Relaxed crystal structures

TlAlO2 (Fd-3m), relaxed in PBE:
{"group": "Fd-3m", "origin": 2, "cell": {"a": 8.086}, "sites": [["Tl", "8a", 0.125, 0.125, 0.125], ["Al", "8b", 0.375, 0.375, 0.375], ["O", "16d", 0.5, 0.5, 0.5]]}

Tl3AsO4 (P63mc), relaxed in PBE:
{"group": "P6_3mc", "cell": {"a": 8.57, "c": 5.586}, "sites": [["Tl", "6c", 0.1684, 0.8316, 0], ["As", "2b", "1/3", "2/3", 0.4691], ["O", "2b", "1/3", "2/3", 0.1539], ["O", "6c", 0.2228, 0.7772, 0.5592]]}

Tl2MoO4 (C2), relaxed in PBE:
{"group": "C2", "cell": {"a": 10.808, "b": 6.683, "c": 8.273, "beta": 89.06}, "sites": [["Tl", "2a", 0, 0, 0], ["Tl", "2b", 0, -0.0174, 0.5], ["Tl", "4c", 0.3389, 1.0231, 0.8067], ["Mo", "4c", 0.3416, -0.009, 0.3021], ["O", "4c", 0.3078, 0.0667, 0.5037], ["O", "4c", 0.2018, 0.9259, 0.2024], ["O", "4c", 0.419, 0.1911, 0.1986], ["O", "4c", 0.4447, 0.7827, 0.296]]}
